Relaxed surfaces of NiC4N14H6 (P-1)

Miller indices refer to the conventional cell with roughly a = 6.6 Å, b = 9.1 Å, c = 9.5 Å, alpha = 74.7°, beta = 87.9°, gamma = 70.2°. A slab's termination, or an adsorbate's site, needn't be the most stable one. Unless it was free, the lattice is the bulk crystal's, which may come from another functional.

A (111) slab (16 C, 24 H, 56 N and 4 Ni atoms, net moment 8 μB), relaxed in r2SCAN with the first 56 atoms held:
100
Lattice="9.3422 0 0 4.7244 10.1567 0 0 0 27.9867" pbc="T T F"
N 7.093 2.303 11.194
N 3.942 0.39 11.303
Ni 9.123 4.4 11.295
N 4.962 8.41 11.288
Ni 11.485 9.478 11.295
N 11.154 6.497 11.397
N 7.333 3.336 11.696
N 2.825 0.431 11.933
N 11.427 7.501 11.941
N 9.553 9.774 11.971
H 5.572 5.476 12.386
H 3.853 5.042 12.491
H 9.408 1.38 12.58
N 8.552 5.974 12.555
N 10.008 3.416 12.86
C 8.937 9.34 13.048
N 7.699 9.836 13.041
C 9.962 2.127 13.122
C 4.752 5.247 13.07
N 12.375 10.044 13.125
N 4.559 2.84 13.367
H 4.317 7.296 13.386
H 5.708 9.442 13.401
N 8.373 5.989 13.714
N 5.063 4.015 13.785
N 10.789 3.981 13.806
H 9.326 8.731 13.846
C 4.551 6.43 14.003
C 6.605 9.649 13.984
H 11.173 7.347 14.14
N 1.37 1.907 14.202
N 4.985 1.941 14.181
N 12.126 10.09 14.273
N 1.873 3.082 14.62
H 5.449 6.637 14.586
H 6.84 8.783 14.6
C 1.68 0.675 14.917
C 5.813 3.795 14.865
N 8.124 6.035 14.861
N 3.458 6.243 14.946
C 11.562 6.739 14.939
N 5.767 2.506 15.127
H 6.366 4.542 15.407
N 11.947 10.104 15.431
H 2.579 0.88 15.496
H 0.86 0.446 15.601
N 10.946 6.304 16.016
N 9.072 8.578 16.046
N 3.607 5.491 16.053
N 8.441 2.586 16.291
N 9.345 9.582 16.589
Ni 6.651 1.522 16.691
N 11.833 5.532 16.684
Ni 9.014 6.6 16.691
N 6.194 7.669 16.698
N 8.682 3.618 16.793
H 6.414 7.88 7.092
H 8.145 8.278 7.062
N 11.751 9.522 7.501
C 7.294 8.061 7.707
H 6.912 10.141 8.056
N 6.647 5.803 8.376
N 7.544 6.819 8.419
N 11.219 9.198 8.478
C 7.095 9.246 8.647
H 8.945 0.073 8.747
N 7.097 4.88 9.139
C 8.544 6.478 9.233
H 7.985 9.417 9.255
H 9.396 7.116 9.453
N 10.669 8.85 9.482
N 5.964 9.076 9.55
C 4.736 9.608 9.527
N 8.277 5.268 9.689
N 13.442 9.196 10.606
N 6.826 1.301 10.657
N 6.083 8.327 10.665
N 10.894 5.463 10.901
N 4.88 0.459 17.085
N 8.949 4.621 17.33
N 5.073 7.751 17.322
N 7.057 6.883 17.381
N 7.497 0.654 18.298
N 5.192 7.003 18.437
C 6.421 6.471 18.46
N 9.83 7.228 18.505
H 11.103 8.962 18.533
H 3.172 6.661 18.731
N 8.678 1.042 18.848
C 11.955 9.6 18.754
H 6.83 5.849 19.239
C 4.062 6.833 19.34
N 9.28 6.881 19.509
N 9.127 0.119 19.611
N 12.955 9.26 19.567
H 4.245 5.938 19.931
C 3.863 8.018 20.28
N 8.748 6.557 20.486
H 12.354 7.8 20.925
H 4.742 8.198 20.895

A (111) slab (16 C, 24 H, 56 N and 4 Ni atoms, net moment 8 μB), relaxed in r2SCAN with the first 51 atoms held:
100
Lattice="9.3422 0 0 4.7244 10.1567 0 0 0 27.9867" pbc="T T F"
H 6.414 7.88 5.842
H 8.145 8.278 5.812
N 11.751 9.522 6.251
C 7.294 8.061 6.457
H 6.912 10.141 6.806
N 6.647 5.803 7.126
N 7.544 6.819 7.169
N 11.219 9.198 7.228
C 7.095 9.246 7.397
H 8.945 0.073 7.497
N 7.097 4.88 7.889
C 8.544 6.478 7.983
H 7.985 9.417 8.005
H 9.396 7.116 8.203
N 10.669 8.85 8.232
N 5.964 9.076 8.3
C 4.736 9.608 8.277
N 8.277 5.268 8.439
N 6.826 1.301 9.407
N 6.083 8.327 9.415
N 13.442 9.196 9.356
N 10.894 5.463 9.651
N 7.093 2.303 9.944
Ni 9.123 4.4 10.045
N 4.962 8.41 10.038
Ni 11.485 9.478 10.045
N 3.942 0.39 10.053
N 11.154 6.497 10.147
N 7.333 3.336 10.446
N 2.825 0.431 10.683
N 11.427 7.501 10.691
N 9.553 9.774 10.721
H 5.572 5.476 11.136
H 3.853 5.042 11.241
H 9.408 1.38 11.33
N 8.552 5.974 11.305
N 10.008 3.416 11.61
C 4.752 5.247 11.82
C 8.937 9.34 11.798
N 7.699 9.836 11.791
C 9.962 2.127 11.872
N 12.375 10.044 11.875
N 4.559 2.84 12.117
H 4.317 7.296 12.136
H 5.708 9.442 12.151
N 5.063 4.015 12.535
N 8.373 5.989 12.464
N 10.789 3.981 12.556
H 9.326 8.731 12.596
C 6.605 9.649 12.734
C 4.551 6.43 12.753
N 5.007 1.937 12.911
H 11.125 7.221 12.867
N 1.363 1.908 12.956
N 12.226 10.071 13.032
H 5.455 6.639 13.327
N 1.865 3.085 13.372
H 6.84 8.785 13.352
C 5.859 3.786 13.581
N 8.143 6.057 13.613
C 1.678 0.675 13.671
N 3.473 6.253 13.717
C 11.554 6.687 13.697
N 5.825 2.493 13.835
H 6.444 4.533 14.09
N 12.151 10.063 14.207
H 2.573 0.886 14.252
H 0.859 0.447 14.355
N 10.975 6.308 14.816
N 9.099 8.608 14.772
N 3.672 5.592 14.879
N 8.321 2.723 15.121
Ni 6.766 1.431 15.315
N 9.436 9.608 15.282
N 11.907 5.629 15.526
Ni 9.051 6.658 15.508
N 6.229 7.86 15.584
N 8.583 3.731 15.672
N 5.014 0.478 15.764
N 8.889 4.716 16.22
N 7.086 7.002 16.185
N 5.119 7.909 16.227
N 7.602 0.618 16.998
C 6.458 6.519 17.239
N 5.241 7.075 17.279
N 9.857 7.322 17.29
H 11.15 8.983 17.345
N 8.792 1.003 17.528
C 12.019 9.61 17.535
H 3.235 6.673 17.592
H 6.862 5.823 17.954
C 4.124 6.873 18.191
N 9.299 7.004 18.3
N 9.209 0.12 18.355
N 13.002 9.293 18.379
H 4.339 5.989 18.788
C 3.899 8.066 19.119
N 8.762 6.707 19.282
H 12.377 7.851 19.747
H 4.765 8.258 19.749

A (111) slab with CO added as an adsorbate (17 C, 24 H, 56 N, 4 Ni and 1 O atoms, net moment 8 μB), relaxed in r2SCAN with the first 51 atoms held:
102
Lattice="9.3422 0 0 -4.6178 10.1567 0 0 0 27.9867" pbc="T T F"
H -2.928 7.88 5.842
H -1.197 8.278 5.812
N 2.409 9.522 6.251
C -2.049 8.061 6.457
H -2.43 10.141 6.806
N 6.647 5.803 7.126
N -1.799 6.819 7.169
N 1.877 9.198 7.228
C -2.247 9.246 7.397
H 8.945 0.073 7.497
N 7.097 4.88 7.889
C -0.798 6.478 7.983
H -1.358 9.417 8.005
H 0.054 7.116 8.203
N 1.327 8.85 8.232
N -3.378 9.076 8.3
C 4.736 9.608 8.277
N -1.065 5.268 8.439
N 6.826 1.301 9.407
N -3.259 8.327 9.415
N 4.1 9.196 9.356
N 1.552 5.463 9.651
N 7.093 2.303 9.944
Ni -0.219 4.4 10.045
N 4.962 8.41 10.038
Ni 2.143 9.478 10.045
N 3.942 0.39 10.053
N 1.811 6.497 10.147
N 7.333 3.336 10.446
N 2.825 0.431 10.683
N 2.085 7.501 10.691
N 0.211 9.774 10.721
H 5.572 5.476 11.136
H 3.853 5.042 11.241
H 0.066 1.38 11.33
N -0.79 5.974 11.305
N 0.666 3.416 11.61
C 4.752 5.247 11.82
C -0.406 9.34 11.798
N -1.644 9.836 11.791
C 0.619 2.127 11.872
N 3.033 10.044 11.875
N 4.559 2.84 12.117
H 4.317 7.296 12.136
H -3.634 9.442 12.151
N 5.063 4.015 12.535
N -0.969 5.989 12.464
N 1.447 3.981 12.556
H -0.016 8.731 12.596
C -2.737 9.649 12.734
C 4.551 6.43 12.753
N 5.007 1.937 12.911
H 1.783 7.221 12.867
N 1.364 1.908 12.956
N 2.884 10.071 13.032
H 5.455 6.639 13.327
N 1.865 3.085 13.372
H -2.502 8.785 13.352
C 5.859 3.787 13.581
N -1.199 6.057 13.613
C 1.678 0.675 13.671
N 3.474 6.253 13.718
C 2.213 6.687 13.698
N 5.824 2.494 13.836
H 6.444 4.534 14.09
N 2.809 10.063 14.207
H 2.574 0.886 14.252
H 0.859 0.447 14.356
N 1.634 6.309 14.817
N -0.242 8.608 14.772
N 3.673 5.594 14.88
N -1.021 2.723 15.12
Ni 6.766 1.432 15.315
N 0.095 9.607 15.282
N 2.566 5.632 15.528
Ni -0.29 6.658 15.508
N -3.114 7.86 15.582
N -0.759 3.731 15.671
N 5.015 0.477 15.765
N -0.453 4.716 16.22
N -2.256 7.002 16.184
N 5.119 7.908 16.225
N 7.602 0.618 16.998
C -2.884 6.519 17.237
N 5.241 7.075 17.278
N 0.516 7.322 17.29
H 1.809 8.983 17.344
N 8.792 1.004 17.527
C 2.677 9.61 17.534
H 3.235 6.672 17.592
H -2.481 5.823 17.953
C 4.125 6.874 18.191
N -0.043 7.006 18.301
N 9.209 0.121 18.354
N 3.661 9.294 18.378
H 4.341 5.991 18.789
C 3.9 8.067 19.118
N -0.581 6.712 19.283
H 3.036 7.853 19.748
H 4.766 8.259 19.747
O -0.44 9.902 23.635
C -1.238 9.954 24.428
